Relaxed point defects in DyAl3C3 (Pbca)

Each is one defect in a periodic cell, named by the atoms that it adds and removes. Nearby atoms may have rearranged, and its site needn't be the most stable one. Unless it was free, the lattice is the bulk crystal's, which may come from another functional.

C in place of one Al atom (Al47C49Dy16, charge +1), loosely relaxed in r2SCAN+rVV10:
112
Lattice="6.8325 -5.9134 0 6.8325 5.9134 0 0 0 17.2336" pbc="T T T"
Dy 4.27 1.486 0.005
Dy 11.097 1.489 0.003
Dy 5.986 4.443 0.028
C 7.702 -2.467 1.417
C 2.544 0.508 1.549
C 9.38 0.474 1.555
C 7.7 3.436 1.551
C 4.278 -2.463 1.735
C 6.006 0.468 1.728
C 12.833 0.527 1.726
C 4.247 3.447 1.751
Al 9.293 -3.453 2.275
Al 6.076 -3.378 2.259
Al 7.75 -0.584 2.272
Al 0.918 -0.539 2.327
Al 4.191 -0.449 2.313
Al 11.069 -0.436 2.32
Al 9.356 2.412 2.332
Al 6.026 2.469 2.327
Al 4.313 -2.423 4.127
Al 5.971 0.388 4.117
Al 12.903 0.548 4.108
Al 4.223 3.492 4.111
C 6.344 -3.233 4.299
C 9.03 -3.23 4.31
C 7.689 -2.458 4.308
C 7.688 -0.919 4.31
C 0.856 -0.528 4.311
C 4.2 -0.447 4.302
C 11.172 -0.446 4.306
C 5.952 2.393 4.309
C 9.417 2.394 4.31
Al 9.407 0.389 4.54
Al 2.475 0.55 4.537
Al 7.683 3.416 4.505
Al 6.029 -3.421 6.331
Al 9.344 -3.344 6.346
Al 7.622 -0.582 6.349
Al 0.789 -0.476 6.304
Al 4.299 -0.509 6.285
Al 11.186 -0.521 6.292
Al 5.91 2.409 6.287
Al 9.453 2.47 6.294
C 2.551 0.534 6.873
C 9.385 0.462 6.872
C 7.675 3.442 6.915
C 4.293 -2.473 7.024
C 5.97 0.465 7.045
C 4.265 3.443 7.039
C 12.809 0.512 7.054
C 7.673 -2.458 7.184
Dy 7.683 -4.416 8.625
Dy 2.565 -1.473 8.59
Dy 9.39 -1.469 8.63
Dy 4.264 1.468 8.63
Dy 7.682 1.482 8.585
Dy 11.108 1.465 8.628
Dy 5.973 4.422 8.635
Dy 5.975 -1.492 8.665
C 9.382 2.473 10.133
C 9.392 -3.452 10.177
C 0.866 -0.498 10.159
C 7.697 -0.477 10.172
C 5.977 -3.46 10.311
C 4.255 -0.493 10.296
C 11.096 -0.495 10.299
C 5.987 2.463 10.27
Al 4.216 -2.492 10.925
Al 7.735 -2.434 10.941
Al 2.515 0.519 10.94
Al 6.028 0.475 10.927
Al 9.344 0.534 10.936
Al 12.858 0.46 10.929
Al 4.226 3.418 10.929
Al 7.735 3.479 10.93
Al 5.977 -3.444 12.74
Al 4.266 -0.485 12.743
Al 11.102 -0.484 12.741
Al 5.98 2.473 12.758
C 4.267 -2.454 12.92
C 7.687 -2.456 12.928
C 2.56 0.497 12.929
C 5.974 0.505 12.921
C 9.396 0.505 12.927
C 12.811 0.498 12.922
C 4.275 3.459 12.922
C 7.688 3.452 12.928
Al 9.399 -3.445 13.081
Al 0.852 -0.489 13.081
Al 7.684 -0.483 13.084
Al 9.397 2.472 13.09
Al 7.64 -2.49 14.915
Al 4.317 -2.433 14.907
Al 2.613 0.465 14.917
Al 5.93 0.529 14.909
Al 9.443 0.468 14.918
Al 12.761 0.52 14.906
Al 7.64 3.428 14.926
Al 4.322 3.482 14.911
C 7.677 -0.49 15.549
C 9.41 -3.455 15.554
C 0.846 -0.499 15.567
C 9.404 2.462 15.573
C 5.96 -3.447 15.685
C 4.279 -0.485 15.7
C 11.12 -0.485 15.701
C 5.968 2.474 15.709
Dy 7.687 -4.442 17.18
Dy 2.56 -1.495 17.213
Dy 5.985 -1.466 17.217
Dy 9.396 -1.487 17.186
Dy 7.693 1.473 17.213

Dy in place of one C atom (Al48C47Dy17, charge +3), relaxed in r2SCAN+rVV10:
112
Lattice="6.8325 -5.9134 0 6.8325 5.9134 0 0 0 17.2336" pbc="T T T"
Dy 2.588 -1.469 0.007
Dy 5.953 4.444 0.017
C 5.986 0.568 1.4
C 9.395 0.57 1.397
C 4.313 -2.465 1.73
C 7.69 -2.352 1.662
C 2.598 0.477 1.728
C 12.778 0.479 1.731
C 4.229 3.447 1.736
C 7.689 3.472 1.738
Al 7.692 -0.25 2.115
Al 9.343 -3.451 2.264
Al 6.034 -3.448 2.262
Al 0.858 -0.466 2.254
Al 4.479 -0.476 2.253
Al 10.896 -0.478 2.252
Al 5.99 2.409 2.288
Al 9.389 2.414 2.288
Al 2.761 0.363 3.926
Al 12.615 0.364 3.923
Al 4.301 -2.514 4.03
Al 4.242 3.399 4.026
Al 7.689 3.496 4.049
Dy 7.693 -1.993 4.238
C 5.989 -3.617 4.331
C 9.388 -3.618 4.332
C 4.479 -0.554 4.271
C 10.893 -0.555 4.271
C 0.855 -0.402 4.321
C 5.989 2.524 4.308
C 9.388 2.524 4.308
Al 6.071 0.595 4.649
Al 9.292 0.593 4.626
Al 7.689 -4.491 5.227
Al 5.772 -3.338 6.335
Al 9.605 -3.34 6.336
Al 4.219 -0.49 6.28
Al 11.153 -0.488 6.281
Al 5.983 2.616 6.323
Al 9.392 2.61 6.322
Al 0.852 -0.684 6.366
Al 7.686 -0.391 6.512
C 7.69 -2.418 6.887
C 2.502 0.548 6.942
C 12.872 0.549 6.948
C 5.933 0.587 6.903
C 9.437 0.582 6.915
C 4.22 -2.377 7.112
C 4.325 3.537 7.117
C 7.686 3.452 7.127
Dy 7.688 -4.391 8.532
Dy 4.281 1.518 8.648
Dy 11.091 1.517 8.642
Dy 2.565 -1.43 8.72
Dy 5.966 -1.428 8.697
Dy 9.405 -1.424 8.691
Dy 7.689 1.531 8.652
Dy 5.979 4.479 8.728
C 5.98 -3.404 10.144
C 9.395 -3.406 10.139
C 7.688 -0.456 10.225
C 5.981 2.503 10.231
C 9.396 2.503 10.176
C 0.859 -0.44 10.33
C 4.278 -0.446 10.304
C 11.096 -0.443 10.31
Al 7.691 -2.466 10.943
Al 2.558 0.611 10.932
Al 6.01 0.552 10.942
Al 9.366 0.576 10.948
Al 12.82 0.609 10.929
Al 4.24 3.438 10.949
Al 4.279 -2.487 10.953
Al 7.709 3.44 10.956
Al 0.856 -0.452 12.688
Al 4.267 -0.458 12.731
Al 11.107 -0.454 12.723
C 4.278 -2.424 12.928
C 7.689 -2.432 12.92
Al 7.689 -0.458 12.939
C 2.562 0.526 12.924
C 5.975 0.533 12.923
C 9.401 0.536 12.928
C 12.815 0.526 12.922
Al 5.977 2.509 12.939
C 4.263 3.491 12.925
C 7.688 3.498 12.934
Al 5.98 -3.422 13.099
Al 9.397 -3.422 13.118
Al 9.396 2.508 13.096
Al 4.272 -2.376 14.908
Al 7.685 -2.41 14.899
Al 2.562 0.452 14.899
Al 5.939 0.517 14.893
Al 9.44 0.487 14.899
Al 12.811 0.455 14.898
Al 4.299 3.529 14.903
Al 7.663 3.549 14.91
C 5.989 -3.432 15.544
C 9.39 -3.432 15.532
C 9.408 2.513 15.548
C 7.687 -0.463 15.596
C 5.965 2.516 15.612
C 4.255 -0.468 15.706
C 11.124 -0.472 15.707
C 0.853 -0.463 15.755
Dy 7.687 -4.415 17.129
Dy 7.689 1.527 17.087
Dy 9.371 -1.458 17.165
Dy 6.008 -1.45 17.166
Dy 4.274 1.511 17.176
Dy 11.104 1.509 17.177

Dy in place of one C atom (Al48C47Dy17, charge +5), loosely relaxed in r2SCAN+rVV10:
112
Lattice="6.8325 -5.9134 0 6.8325 5.9134 0 0 0 17.2336" pbc="T T T"
Dy 2.586 -1.464 0.012
Dy 5.958 4.453 0.018
C 6.001 0.559 1.463
C 9.378 0.56 1.458
C 4.306 -2.471 1.722
C 7.69 -2.344 1.716
C 2.602 0.479 1.732
C 12.773 0.478 1.735
C 4.237 3.441 1.724
C 7.689 3.477 1.719
Al 7.69 -0.254 2.079
Al 6.019 -3.454 2.258
Al 9.358 -3.455 2.259
Al 0.857 -0.466 2.253
Al 4.464 -0.487 2.258
Al 10.907 -0.488 2.257
Al 5.993 2.426 2.289
Al 9.384 2.427 2.291
Al 2.745 0.359 3.924
Al 12.629 0.358 3.919
Al 4.302 -2.513 4.042
Al 4.241 3.399 4.039
Al 7.689 3.497 4.063
Dy 7.694 -2.03 4.227
C 6.002 -3.619 4.333
C 9.374 -3.62 4.334
C 4.453 -0.557 4.274
C 10.918 -0.56 4.274
C 0.854 -0.408 4.326
C 5.986 2.533 4.308
C 9.391 2.535 4.31
Al 6.008 0.614 4.623
Al 9.366 0.616 4.626
Al 7.686 -4.513 5.258
Al 5.768 -3.34 6.336
Al 9.609 -3.345 6.337
Al 4.206 -0.5 6.277
Al 11.173 -0.501 6.277
Al 5.992 2.617 6.32
Al 9.384 2.616 6.322
Al 0.852 -0.695 6.368
Al 7.684 -0.379 6.522
C 7.687 -2.411 6.824
C 5.953 0.568 6.86
C 9.419 0.567 6.86
C 2.502 0.551 6.955
C 12.875 0.552 6.953
C 4.217 -2.385 7.117
C 7.687 3.448 7.138
C 4.33 3.527 7.12
Dy 7.687 -4.387 8.551
Dy 4.285 1.515 8.646
Dy 11.093 1.516 8.645
Dy 2.561 -1.428 8.707
Dy 5.947 -1.439 8.712
Dy 9.429 -1.433 8.702
Dy 7.686 1.553 8.685
Dy 5.984 4.481 8.715
C 9.398 -3.403 10.138
C 5.975 -3.402 10.17
C 7.689 -0.458 10.199
C 5.984 2.5 10.224
C 9.392 2.497 10.181
C 0.857 -0.438 10.321
C 4.28 -0.447 10.281
C 11.093 -0.446 10.269
Al 7.701 -2.447 10.935
Al 6.011 0.546 10.945
Al 2.561 0.597 10.93
Al 12.811 0.583 10.927
Al 4.256 3.451 10.949
Al 4.257 -2.47 10.95
Al 9.37 0.561 10.95
Al 7.705 3.457 10.958
Al 0.856 -0.443 12.708
Al 4.27 -0.451 12.761
Al 11.103 -0.451 12.784
C 4.275 -2.421 12.926
C 7.689 -2.431 12.918
C 2.565 0.533 12.924
C 5.978 0.534 12.923
C 9.396 0.536 12.926
C 12.811 0.533 12.922
Al 5.982 2.508 12.932
C 4.267 3.492 12.925
C 7.688 3.504 12.933
Al 5.978 -3.415 12.969
Al 7.688 -0.455 12.961
Al 9.398 -3.418 13.06
Al 9.392 2.509 13.053
Al 4.278 -2.395 14.905
Al 7.673 -2.426 14.898
Al 2.562 0.461 14.9
Al 5.944 0.521 14.892
Al 9.429 0.504 14.897
Al 12.817 0.48 14.899
Al 4.298 3.515 14.903
Al 7.668 3.556 14.905
C 5.99 -3.43 15.627
C 9.386 -3.43 15.59
C 7.686 -0.459 15.599
C 5.966 2.515 15.625
C 9.408 2.514 15.577
C 0.853 -0.458 15.744
C 4.267 -0.467 15.703
C 11.111 -0.466 15.696
Dy 7.69 -4.42 17.133
Dy 5.992 -1.458 17.147
Dy 9.385 -1.462 17.139
Dy 7.689 1.554 17.078
Dy 4.273 1.504 17.173
Dy 11.107 1.503 17.174

Dy in place of one C atom (Al48C47Dy17, charge +7), loosely relaxed in r2SCAN+rVV10:
112
Lattice="6.8325 -5.9134 0 6.8325 5.9134 0 0 0 17.2336" pbc="T T T"
Dy 4.23 1.504 0.004
C 4.248 -2.53 1.479
C 12.823 0.509 1.547
C 7.735 3.503 1.531
C 9.35 0.419 1.554
C 5.89 0.52 1.599
C 4.293 3.422 1.621
C 2.614 0.575 1.653
Dy 8.896 -3.023 2.24
Al 6.127 2.612 2.246
Al 4.269 -0.725 2.262
Al 11.086 -0.517 2.346
Al 0.882 -0.436 2.345
Al 9.358 2.471 2.314
Al 5.581 -3.657 2.413
Al 7.607 -0.029 2.432
Al 4.149 1.505 3.191
C 5.958 -3.423 4.299
C 0.774 -0.528 4.338
C 7.712 -0.522 4.309
C 4.223 -0.376 4.263
C 11.087 -0.439 4.34
C 5.845 2.403 4.252
C 9.354 2.486 4.299
C 9.447 -3.491 4.37
Al 7.628 3.436 4.394
Al 9.409 0.524 4.454
Al 12.793 0.493 4.472
Al 4.216 -2.41 4.565
Al 2.409 0.426 4.68
Al 6.018 0.431 4.677
Al 4.254 3.583 4.693
Al 7.646 -2.462 4.751
Al 5.91 -3.475 6.347
Al 5.965 2.475 6.345
Al 9.327 2.476 6.313
Al 9.42 -3.473 6.4
Al 0.747 -0.543 6.352
Al 4.237 -0.466 6.356
Al 7.739 -0.458 6.373
Al 11.076 -0.399 6.362
C 7.674 -2.464 6.859
C 4.23 -2.435 6.859
C 2.513 0.474 6.907
C 5.973 0.495 6.868
C 4.263 3.486 6.902
C 9.375 0.533 6.982
C 12.778 0.517 6.986
C 7.634 3.44 6.966
Dy 7.655 -4.436 8.64
Dy 2.529 -1.473 8.619
Dy 5.964 -1.477 8.623
Dy 9.385 -1.467 8.64
Dy 7.672 1.494 8.645
Dy 5.945 4.44 8.645
Dy 4.263 1.483 8.678
Dy 11.068 1.495 8.651
C 9.377 -3.439 10.145
C 7.664 -0.49 10.112
C 5.959 -3.43 10.178
C 0.834 -0.473 10.171
C 4.255 -0.478 10.153
C 11.071 -0.477 10.152
C 5.953 2.474 10.215
C 9.369 2.482 10.186
Al 4.25 -2.44 10.884
Al 7.679 -2.435 10.893
Al 2.546 0.51 10.894
Al 5.987 0.474 10.895
Al 9.358 0.487 10.896
Al 12.774 0.497 10.889
Al 4.228 3.477 10.899
Al 7.673 3.48 10.888
Al 5.962 2.48 12.744
Al 5.96 -3.431 12.791
Al 0.837 -0.472 12.83
Al 4.265 -0.481 12.842
Al 9.374 2.492 12.795
Al 9.375 -3.433 12.88
C 7.67 -2.451 12.87
C 4.255 -2.445 12.863
Al 11.072 -0.484 12.903
C 2.554 0.508 12.879
C 5.964 0.511 12.869
C 9.369 0.518 12.859
C 12.788 0.51 12.864
C 4.25 3.46 12.869
C 7.665 3.475 12.867
Al 7.666 -0.483 12.977
Al 4.248 -2.465 14.837
Al 7.652 -2.487 14.847
Al 12.786 0.515 14.821
Al 5.935 0.564 14.842
Al 9.382 0.586 14.811
Al 4.304 3.412 14.836
Al 7.656 3.454 14.837
Al 2.583 0.495 14.852
C 7.67 -0.476 15.526
C 11.078 -0.485 15.531
C 5.964 -3.445 15.613
C 9.374 -3.438 15.603
C 0.838 -0.469 15.592
C 4.283 -0.493 15.61
C 5.967 2.49 15.628
C 9.376 2.497 15.595
Dy 9.462 -1.349 16.926
Dy 7.651 -4.556 17.016
Dy 5.92 -1.414 17.053
Dy 7.672 1.492 17.106
Dy 11.108 1.496 17.135
Dy 2.539 -1.501 17.154
Dy 5.968 4.433 17.171

Dy in place of one C atom (Al48C47Dy17, charge +4, atomic moments summing to 0.6 μB), relaxed in r2SCAN+rVV10:
112
Lattice="6.8325 -5.9134 0 6.8325 5.9134 0 0 0 17.2336" pbc="T T T"
Dy 2.588 -1.465 0.009
Dy 5.955 4.45 0.015
C 5.992 0.563 1.429
C 9.387 0.565 1.425
C 4.312 -2.47 1.723
C 7.69 -2.361 1.668
C 2.602 0.476 1.734
C 12.774 0.476 1.735
C 4.231 3.442 1.726
C 7.689 3.474 1.727
Al 7.69 -0.257 2.095
Al 6.03 -3.453 2.262
Al 9.347 -3.454 2.263
Al 0.857 -0.467 2.254
Al 4.472 -0.483 2.257
Al 10.9 -0.484 2.256
Al 5.99 2.418 2.289
Al 9.388 2.419 2.291
Al 2.754 0.363 3.925
Al 12.622 0.363 3.92
Al 4.302 -2.513 4.038
Al 4.241 3.399 4.035
Al 7.688 3.498 4.057
Dy 7.694 -2.002 4.229
C 5.993 -3.616 4.332
C 9.384 -3.617 4.334
C 4.467 -0.554 4.274
C 10.904 -0.557 4.274
C 0.855 -0.402 4.324
C 5.988 2.53 4.309
C 9.389 2.531 4.311
Al 6.043 0.606 4.64
Al 9.331 0.607 4.641
Al 7.687 -4.494 5.237
Al 5.771 -3.34 6.335
Al 9.606 -3.344 6.337
Al 4.214 -0.493 6.28
Al 11.164 -0.494 6.28
Al 5.988 2.616 6.323
Al 9.388 2.616 6.324
Al 0.853 -0.686 6.365
Al 7.684 -0.386 6.511
C 7.689 -2.421 6.863
C 5.943 0.578 6.892
C 9.43 0.577 6.893
C 2.503 0.549 6.953
C 12.874 0.55 6.954
C 4.22 -2.381 7.116
C 4.326 3.531 7.119
C 7.687 3.453 7.133
Dy 7.687 -4.382 8.54
Dy 4.283 1.518 8.648
Dy 11.094 1.518 8.645
Dy 2.564 -1.43 8.712
Dy 5.96 -1.437 8.7
Dy 9.415 -1.432 8.691
Dy 7.687 1.54 8.667
Dy 5.98 4.479 8.717
C 9.397 -3.404 10.146
C 5.976 -3.402 10.172
C 7.689 -0.458 10.205
C 5.983 2.502 10.226
C 9.393 2.5 10.183
C 0.857 -0.44 10.324
C 4.28 -0.446 10.29
C 11.094 -0.445 10.283
Al 4.264 -2.473 10.95
Al 7.698 -2.451 10.937
Al 6.012 0.549 10.944
Al 2.56 0.601 10.93
Al 9.367 0.563 10.949
Al 12.813 0.589 10.926
Al 4.252 3.448 10.948
Al 7.704 3.45 10.957
Al 0.856 -0.448 12.702
Al 4.269 -0.454 12.752
Al 11.105 -0.453 12.767
C 4.276 -2.422 12.926
C 7.689 -2.431 12.918
C 2.563 0.53 12.923
C 5.977 0.534 12.923
C 9.398 0.536 12.927
C 12.813 0.53 12.921
Al 5.98 2.508 12.94
C 4.265 3.492 12.925
C 7.688 3.5 12.933
Al 5.979 -3.417 12.994
Al 7.688 -0.456 12.966
Al 9.398 -3.419 13.071
Al 9.394 2.508 13.059
Al 4.279 -2.392 14.906
Al 7.675 -2.426 14.897
Al 2.562 0.461 14.899
Al 5.941 0.518 14.894
Al 9.434 0.5 14.899
Al 12.815 0.476 14.898
Al 4.294 3.519 14.903
Al 7.668 3.55 14.907
C 5.989 -3.432 15.603
C 9.387 -3.431 15.569
C 7.686 -0.461 15.59
C 5.965 2.516 15.618
C 9.408 2.514 15.571
C 0.853 -0.461 15.745
C 4.261 -0.468 15.699
C 11.116 -0.468 15.694
Dy 7.69 -4.416 17.134
Dy 7.688 1.538 17.088
Dy 6 -1.455 17.159
Dy 9.377 -1.461 17.153
Dy 4.271 1.504 17.175
Dy 11.106 1.503 17.177

Dy in place of one C atom (Al48C47Dy17, charge +6, atomic moments summing to 0.6 μB), loosely relaxed in r2SCAN+rVV10:
112
Lattice="6.8325 -5.9134 0 6.8325 5.9134 0 0 0 17.2336" pbc="T T T"
Dy 4.234 1.495 0
C 4.238 -2.522 1.474
C 7.731 3.507 1.522
C 9.35 0.438 1.563
C 5.883 0.542 1.609
C 12.819 0.509 1.562
C 4.296 3.42 1.621
C 2.616 0.566 1.652
Dy 8.892 -3.046 2.24
Al 6.13 2.606 2.242
Al 4.26 -0.718 2.253
Al 11.087 -0.518 2.334
Al 0.887 -0.442 2.336
Al 9.359 2.475 2.303
Al 5.646 -3.592 2.375
Al 7.589 -0.113 2.398
Al 4.16 1.51 3.185
C 5.965 -3.42 4.293
C 0.777 -0.524 4.332
C 7.715 -0.526 4.306
C 4.228 -0.379 4.26
C 11.088 -0.438 4.332
C 5.852 2.406 4.254
C 9.356 2.488 4.292
C 9.456 -3.494 4.379
Al 9.405 0.524 4.392
Al 12.793 0.5 4.399
Al 7.63 3.437 4.4
Al 4.222 -2.415 4.549
Al 7.654 -2.464 4.75
Al 2.416 0.426 4.676
Al 6.027 0.431 4.664
Al 4.257 3.584 4.687
Al 5.911 -3.484 6.337
Al 0.737 -0.533 6.344
Al 4.242 -0.469 6.35
Al 5.965 2.473 6.342
Al 9.335 2.467 6.306
Al 9.426 -3.475 6.4
Al 7.749 -0.453 6.365
Al 11.079 -0.385 6.35
C 7.678 -2.465 6.859
C 4.234 -2.438 6.857
C 2.516 0.47 6.906
C 5.976 0.494 6.866
C 4.267 3.491 6.9
C 9.379 0.534 6.998
C 12.777 0.518 7.008
C 7.636 3.442 6.953
Dy 7.655 -4.436 8.639
Dy 2.528 -1.475 8.614
Dy 5.966 -1.478 8.617
Dy 9.386 -1.467 8.638
Dy 7.672 1.496 8.646
Dy 5.944 4.442 8.642
Dy 4.263 1.482 8.681
Dy 11.069 1.495 8.653
C 4.253 -0.479 10.145
C 7.662 -0.489 10.111
C 5.959 -3.428 10.177
C 9.377 -3.44 10.153
C 0.833 -0.476 10.159
C 11.071 -0.478 10.155
C 5.951 2.473 10.214
C 9.367 2.483 10.188
Al 4.249 -2.437 10.888
Al 7.673 -2.433 10.896
Al 2.54 0.502 10.899
Al 5.984 0.472 10.901
Al 9.357 0.485 10.901
Al 12.779 0.496 10.895
Al 4.231 3.478 10.902
Al 7.67 3.483 10.894
Al 5.957 -3.432 12.816
Al 5.96 2.478 12.764
Al 9.37 2.491 12.807
Al 9.372 -3.434 12.878
C 4.252 -2.444 12.868
C 7.667 -2.45 12.874
Al 0.834 -0.472 12.878
Al 4.261 -0.479 12.875
Al 11.07 -0.483 12.918
C 2.55 0.508 12.88
C 5.961 0.51 12.874
C 9.367 0.517 12.866
C 12.785 0.509 12.867
C 4.248 3.46 12.874
C 7.662 3.474 12.871
Al 7.664 -0.481 13.002
Al 4.244 -2.461 14.845
Al 12.773 0.511 14.831
Al 9.38 0.584 14.823
Al 4.295 3.417 14.844
Al 7.652 3.457 14.845
Al 7.654 -2.484 14.852
Al 2.581 0.496 14.859
Al 5.933 0.559 14.853
C 7.669 -0.471 15.521
C 11.071 -0.481 15.53
C 5.958 -3.444 15.607
C 9.368 -3.434 15.606
C 0.831 -0.469 15.576
C 4.275 -0.484 15.601
C 5.964 2.491 15.625
C 9.373 2.498 15.597
Dy 7.642 -4.548 17.018
Dy 9.451 -1.36 16.951
Dy 5.935 -1.436 17.073
Dy 7.668 1.494 17.117
Dy 11.097 1.488 17.149
Dy 2.543 -1.493 17.153
Dy 5.966 4.435 17.181

Al in place of one C atom (Al49C47Dy16, charge -1), loosely relaxed in r2SCAN+rVV10:
112
Lattice="6.8325 -5.9134 0 6.8325 5.9134 0 0 0 17.2336" pbc="T T T"
Dy 2.549 -1.478 0.005
Dy 5.992 4.432 0.036
C 2.606 0.397 1.526
C 5.942 0.567 1.539
C 9.444 0.593 1.498
C 4.232 -2.458 1.568
C 12.767 0.428 1.55
C 4.306 3.46 1.701
C 7.691 3.452 1.743
Al 7.687 -2.445 1.75
Al 4.28 -0.526 2.314
Al 11.076 -0.458 2.309
Al 0.864 -0.44 2.318
Al 5.97 2.446 2.288
Al 9.449 2.469 2.294
Al 5.677 -3.641 2.359
Al 7.717 -0.086 2.352
Al 2.819 2.212 2.356
Al 7.692 3.446 4.045
Al 4.287 3.461 4.145
C 5.956 -3.477 4.334
C 9.43 -3.478 4.333
C 0.859 -0.503 4.316
C 4.277 -0.5 4.318
C 7.69 -0.477 4.314
C 11.097 -0.496 4.316
C 5.987 2.469 4.307
C 9.392 2.465 4.311
Al 4.26 -2.462 4.443
Al 5.965 0.505 4.43
Al 7.696 -2.484 4.529
Al 2.564 0.467 4.546
Al 9.411 0.504 4.548
Al 12.815 0.464 4.452
Al 5.956 -3.469 6.323
Al 9.472 -3.431 6.316
Al 0.84 -0.57 6.311
Al 11.115 -0.554 6.315
Al 4.299 -0.502 6.325
Al 7.667 -0.481 6.322
Al 5.996 2.522 6.295
Al 9.336 2.515 6.305
C 7.694 -2.468 6.883
C 2.574 0.483 6.921
C 9.389 0.5 6.907
C 4.261 -2.463 6.958
C 5.981 0.513 6.96
C 12.811 0.471 6.954
C 4.291 3.449 7.079
C 7.68 3.448 7.106
Dy 7.691 -4.455 8.602
Dy 2.569 -1.485 8.641
Dy 5.983 -1.492 8.642
Dy 9.395 -1.488 8.637
Dy 4.282 1.482 8.629
Dy 7.688 1.479 8.628
Dy 11.097 1.469 8.609
Dy 5.98 4.428 8.661
C 5.983 -3.46 10.117
C 9.383 -3.455 10.126
C 0.864 -0.482 10.187
C 4.281 -0.502 10.224
C 7.689 -0.507 10.196
C 11.091 -0.488 10.18
C 9.408 2.458 10.156
C 5.98 2.46 10.28
Al 4.285 -2.506 10.932
Al 7.687 -2.503 10.945
Al 2.549 0.521 10.933
Al 5.994 0.463 10.922
Al 9.403 0.502 10.933
Al 12.813 0.514 10.936
Al 4.213 3.458 10.93
Al 7.737 3.459 10.927
Al 5.979 2.468 12.757
C 4.272 -2.464 12.904
C 7.691 -2.464 12.927
Al 4.269 -0.494 12.886
C 2.563 0.499 12.908
C 5.981 0.495 12.903
C 9.397 0.494 12.909
C 12.816 0.5 12.909
C 4.272 3.452 12.901
C 7.688 3.451 12.902
Al 0.857 -0.49 13.003
Al 7.689 -0.5 12.973
Al 11.11 -0.493 13.019
Al 9.395 2.466 13.092
Al 5.984 -3.444 13.169
Al 9.397 -3.445 13.177
Al 4.252 -2.426 14.906
Al 2.581 0.456 14.91
Al 5.974 0.524 14.89
Al 9.386 0.476 14.902
Al 12.814 0.461 14.914
Al 4.341 3.435 14.902
Al 7.637 3.45 14.9
Al 7.695 -2.432 14.979
C 5.961 -3.458 15.447
C 9.432 -3.462 15.452
C 0.854 -0.509 15.546
C 11.117 -0.514 15.531
C 9.382 2.461 15.496
C 4.268 -0.495 15.589
C 7.686 -0.458 15.585
C 5.987 2.459 15.634
Dy 7.683 -4.49 17.216
Dy 5.927 -1.437 17.186
Dy 9.459 -1.445 17.203
Dy 4.276 1.477 17.19
Dy 7.691 1.517 17.161
Dy 11.095 1.49 17.167
